Relaxed structures: P63/mmc La(0001) on Fm-3m CaF2(111)

7 cells of La(0001) on 7 of CaF2(111), with [4-510] along [2-31]; the film is strained by +2.3% and +2.3% in the plane and −2.2% along its normal. The learned potential PET-MAD placed the film on the substrate, for up to three pairs of terminations. DFT then relaxed up to 6 Å on each side of the interface, with the rest of the substrate held and the rest of the film rigid, and the same atoms of each slab alone.

The interface (Ca42F84La28), relaxed in r2SCAN+rVV10:
154
Lattice="-1.9187 9.9698 0 -7.6747 -6.6465 0 0 0 43.2" pbc="T T F"
F -5.752 -3.321 7.376
F -7.67 0.002 7.376
F -3.833 0.002 7.376
F -9.589 3.325 7.376
F -5.752 3.325 7.376
F -1.914 3.325 7.376
F -3.833 6.649 7.376
Ca -7.673 -2.217 8.185
Ca -3.835 -2.217 8.185
Ca -5.754 1.106 8.185
Ca -1.917 1.106 8.185
Ca -7.673 4.429 8.185
Ca -3.835 4.429 8.185
Ca -1.917 7.753 8.185
F -7.67 -4.431 8.975
F -5.752 -1.108 8.975
F -1.914 -1.108 8.975
F -7.67 2.216 8.975
F -3.833 2.216 8.975
F -5.752 5.539 8.975
F -1.914 5.539 8.975
F -7.674 -2.216 10.518
F -3.837 -2.216 10.518
F -5.756 1.107 10.518
F -1.918 1.107 10.518
F -7.674 4.431 10.518
F -3.837 4.43 10.518
F -1.918 7.754 10.518
Ca -7.678 -4.432 11.301
Ca -5.76 -1.108 11.301
Ca -1.922 -1.108 11.301
Ca -7.678 2.215 11.301
Ca -3.841 2.215 11.301
Ca -5.76 5.538 11.301
Ca -1.922 5.538 11.301
F -5.756 -3.325 12.09
F -7.675 -0.002 12.09
F -3.837 -0.002 12.09
F -5.756 3.322 12.09
F -1.919 3.322 12.09
F -3.837 6.645 12.09
F -1.919 9.968 12.09
F -7.675 -4.431 13.661
F -5.756 -1.108 13.661
F -1.919 -1.108 13.661
F -7.675 2.216 13.661
F -3.837 2.216 13.661
F -5.756 5.539 13.661
F -1.919 5.539 13.661
Ca -5.756 -3.323 14.444
Ca -7.675 0 14.444
Ca -3.837 0 14.444
Ca 0 0 14.444
Ca -5.756 3.323 14.444
Ca -1.919 3.323 14.444
Ca -3.837 6.646 14.444
F -7.675 -2.216 15.228
F -3.837 -2.216 15.228
F -5.756 1.108 15.228
F -1.919 1.108 15.228
F -7.675 4.431 15.228
F -3.837 4.431 15.228
F -1.919 7.754 15.228
F -5.756 -3.323 16.794
F -7.675 0 16.794
F -3.837 0 16.794
F 0 0 16.794
F -5.756 3.323 16.794
F -1.919 3.323 16.794
F -3.837 6.646 16.794
Ca -7.675 -2.216 17.578
Ca -3.837 -2.216 17.578
Ca -5.756 1.108 17.578
Ca -1.919 1.108 17.578
Ca -7.675 4.431 17.578
Ca -3.837 4.431 17.578
Ca -1.919 7.754 17.578
F -7.675 -4.431 18.361
F -5.756 -1.108 18.361
F -1.919 -1.108 18.361
F -7.675 2.216 18.361
F -3.837 2.216 18.361
F -5.756 5.539 18.361
F -1.919 5.539 18.361
F -7.673 -2.216 19.922
F -3.838 -2.216 19.921
F -5.756 1.109 19.92
F -1.918 1.108 19.92
F -7.674 4.432 19.922
F -3.836 4.431 19.92
F -1.919 7.754 19.921
Ca -7.675 -4.431 20.704
Ca -5.755 -1.105 20.703
Ca -1.92 -1.109 20.704
Ca -7.674 2.216 20.704
Ca -3.836 2.216 20.706
Ca -5.755 5.537 20.703
Ca -1.916 5.538 20.706
F -5.754 -3.323 21.484
F -7.672 0.002 21.48
F -3.839 0 21.48
F 0 0 21.479
F -5.755 3.324 21.481
F -1.915 3.322 21.482
F -3.838 6.644 21.479
F -7.679 -4.429 23.041
F -5.746 -1.101 23.039
F -1.931 -1.107 23.035
F -7.666 2.225 23.039
F -3.832 2.215 23.034
F -5.755 5.531 23.041
F -1.915 5.528 23.037
Ca -5.753 -3.32 23.819
Ca -7.664 0.02 23.827
Ca -3.841 -0.002 23.829
Ca -0.018 -0.004 23.822
Ca -5.752 3.325 23.83
Ca -1.909 3.322 23.832
Ca -3.831 6.628 23.822
F -7.656 -2.191 24.598
F -3.823 -2.228 24.616
F -5.719 1.13 24.628
F -1.949 1.116 24.63
F -7.695 4.43 24.605
F -3.83 4.391 24.63
F -1.927 7.751 24.569
La -7.626 -2.019 27.128
La -7.838 4.403 27.117
La -1.935 7.692 27.133
La -3.727 -2.352 27.156
La -1.806 0.991 27.205
La -5.876 1.09 27.227
La -3.789 4.563 27.212
La -0.912 -0.163 30.14
La -3.878 2.177 30.107
La -8.15 -3.2 30.15
La -4.575 -1.461 30.192
La -7.459 0.713 30.168
La -6.772 4.556 30.162
La -3.435 6.003 30.192
La -7.067 -5.039 33.169
La -6.519 -1.241 33.169
La -2.956 0.184 33.169
La -5.971 2.557 33.169
La -2.407 3.982 33.169
La -5.422 6.355 33.169
La -1.859 7.78 33.169
La -5.693 -3.305 35.886
La -8.708 -0.931 35.886
La -5.145 0.493 35.886
La -1.581 1.917 35.886
La -8.16 2.867 35.886
La -4.597 4.291 35.886
La -4.048 8.089 35.886

The strained slab of P63/mmc La(0001) alone (La28), relaxed in r2SCAN+rVV10:
28
Lattice="-1.9187 9.9698 0 -7.6747 -6.6465 0 0 0 21.6" pbc="T T F"
La -7.242 -5.101 6.501
La -6.694 -1.303 6.501
La -3.131 0.121 6.501
La -6.146 2.495 6.501
La -2.583 3.92 6.501
La -5.598 6.293 6.501
La -2.034 7.718 6.501
La -8.13 -3.146 9.296
La -4.567 -1.721 9.296
La -1.004 -0.297 9.296
La -7.582 0.652 9.296
La -4.019 2.077 9.296
La -7.034 4.45 9.296
La -3.471 5.875 9.296
La -7.218 -5.124 12.336
La -6.67 -1.326 12.336
La -3.107 0.099 12.336
La -6.122 2.472 12.336
La -2.558 3.897 12.336
La -5.573 6.27 12.336
La -2.01 7.695 12.336
La -5.844 -3.39 15.053
La -2.281 -1.966 15.053
La -5.296 0.408 15.053
La -1.732 1.833 15.053
La -8.311 2.782 15.053
La -4.747 4.206 15.053
La -1.184 5.631 15.053
